Relaxed structures: Pm-3m Sc3InN(110) on Fm-3m TiC(100)

2 cells of Sc3InN(110) on 6 of TiC(100), with [1-10] along [011]; the film is strained by +3.0% and −2.9% in the plane and −0.1% along its normal. The learned potential PET-MAD placed the film on the substrate, for up to three pairs of terminations. DFT then relaxed up to 6 Å on each side of the interface, with the rest of the substrate held and the rest of the film rigid, and the same atoms of each slab alone.

The interface (36 C, 8 In, 8 N, 24 Sc and 36 Ti atoms), relaxed in r2SCAN+rVV10:
112
Lattice="6.1178 0 0 0 9.1767 0 0 0 38.4" pbc="T T F"
C 3.058 0 6.789
C 6.117 0 6.789
C 3.058 3.059 6.789
C 6.117 3.059 6.789
C 3.058 6.118 6.789
C 6.117 6.118 6.789
Ti 1.528 1.53 6.89
Ti 4.587 1.53 6.89
Ti 1.528 4.589 6.89
Ti 4.587 4.589 6.89
Ti 1.528 7.648 6.89
Ti 4.587 7.648 6.89
Ti 3.058 0.002 8.979
Ti 6.117 0.002 8.979
C 1.528 1.529 8.963
C 4.587 1.529 8.963
Ti 3.058 3.061 8.979
Ti 6.117 3.061 8.979
C 1.528 4.588 8.963
C 4.587 4.588 8.963
Ti 3.058 6.12 8.979
Ti 6.117 6.12 8.979
C 1.528 7.647 8.963
C 4.587 7.647 8.963
C 0 -0.001 11.116
C 3.059 -0.001 11.116
Ti 1.528 1.532 11.124
Ti 4.587 1.532 11.124
C 0 3.058 11.116
C 3.059 3.058 11.116
Ti 1.528 4.591 11.124
Ti 4.587 4.591 11.124
C 0 6.117 11.116
C 3.059 6.117 11.116
Ti 1.528 7.65 11.124
Ti 4.587 7.65 11.124
Ti 0 0.006 13.276
Ti 3.064 0.008 13.271
C 1.534 1.535 13.306
C 4.595 1.534 13.298
Ti 0.002 3.058 13.275
Ti 3.064 3.057 13.265
C 1.53 4.588 13.289
C 4.592 4.59 13.294
Ti 0.003 6.125 13.265
Ti 3.065 6.123 13.261
C 1.531 7.657 13.29
C 4.594 7.655 13.289
Ti 1.526 1.534 15.425
Ti 4.614 1.533 15.434
Ti 1.525 4.583 15.383
Ti 4.606 4.593 15.398
C 0.019 6.122 15.444
C 3.056 6.122 15.417
Ti 1.528 7.674 15.393
Ti 4.606 7.662 15.411
C 0.01 0.012 15.499
C 3.067 0.004 15.465
C 0.009 3.068 15.503
C 3.065 3.069 15.459
Ti 3.036 6.128 17.399
Ti 3.064 3.091 17.463
Ti 0.04 6.129 17.462
Ti 3.066 9.155 17.499
Ti 0.007 3.089 17.61
Ti 0.017 9.162 17.613
C 4.608 1.547 17.679
C 4.573 4.663 17.705
C 4.601 7.6 17.663
C 1.549 7.668 17.712
C 1.581 1.54 17.753
C 1.547 4.61 17.753
Sc 4.422 6.46 19.69
Sc 4.009 1.62 19.787
Sc 1.946 4.486 20.037
Sc 2.037 8.461 20.416
N 2.437 6.33 20.902
N 2.407 1.309 21.146
In 5.259 3.959 21.116
In 5.306 8.619 21.236
Sc 0.768 1.693 22.351
Sc 0.743 6.272 22.415
Sc 3.783 6.24 22.586
Sc 3.773 1.649 22.675
In 2.338 3.973 24.149
N 5.413 6.258 24.143
N 5.428 1.678 24.178
Sc 5.423 3.964 24.156
In 2.344 8.525 24.167
Sc 5.423 8.56 24.17
Sc 0.844 1.668 25.716
Sc 3.902 1.669 25.716
Sc 0.844 6.256 25.716
Sc 3.902 6.257 25.716
N 2.36 1.665 27.277
Sc 2.365 3.961 27.265
In 5.389 3.961 27.279
N 2.36 6.254 27.277
Sc 2.365 8.549 27.265
In 5.389 8.549 27.279
Sc 0.723 1.668 28.716
Sc 0.723 6.256 28.716
Sc 3.76 1.668 29.028
Sc 3.76 6.256 29.028
In 2.226 3.959 30.32
In 2.226 8.548 30.32
N 5.496 1.661 30.404
N 5.496 6.25 30.404
Sc 5.296 3.964 30.481
Sc 5.296 8.552 30.481
Sc 1.003 1.667 31.645
Sc 1.003 6.255 31.645

The strained slab of Pm-3m Sc3InN(110) alone (8 In, 8 N and 24 Sc atoms), relaxed in r2SCAN+rVV10:
40
Lattice="6.1178 0 0 0 9.1767 0 0 0 25.6" pbc="T T F"
Sc 4.064 1.709 6.786
Sc 4.064 6.297 6.786
N 2.503 1.708 8.078
Sc 2.335 4.004 8.064
In 5.388 4.003 8.136
N 2.503 6.297 8.078
Sc 2.335 8.592 8.064
In 5.388 8.592 8.136
Sc 0.781 1.709 9.49
Sc 0.781 6.298 9.491
Sc 3.873 1.71 9.764
Sc 3.873 6.298 9.764
N 5.487 1.71 11.226
In 2.398 4.003 11.223
Sc 5.486 4.004 11.24
N 5.487 6.298 11.226
In 2.398 8.592 11.223
Sc 5.486 8.592 11.24
Sc 0.912 1.709 12.802
Sc 3.97 1.71 12.802
Sc 0.912 6.298 12.802
Sc 3.97 6.298 12.802
N 2.428 1.707 14.362
Sc 2.433 4.003 14.35
In 5.457 4.002 14.364
N 2.428 6.295 14.362
Sc 2.433 8.591 14.35
In 5.457 8.591 14.364
Sc 0.791 1.71 15.802
Sc 0.791 6.298 15.802
Sc 3.828 1.71 16.113
Sc 3.828 6.298 16.113
In 2.294 4.001 17.405
In 2.294 8.589 17.405
N 5.564 1.703 17.489
N 5.564 6.291 17.489
Sc 5.364 4.005 17.566
Sc 5.364 8.594 17.566
Sc 1.071 1.708 18.73
Sc 1.071 6.297 18.73
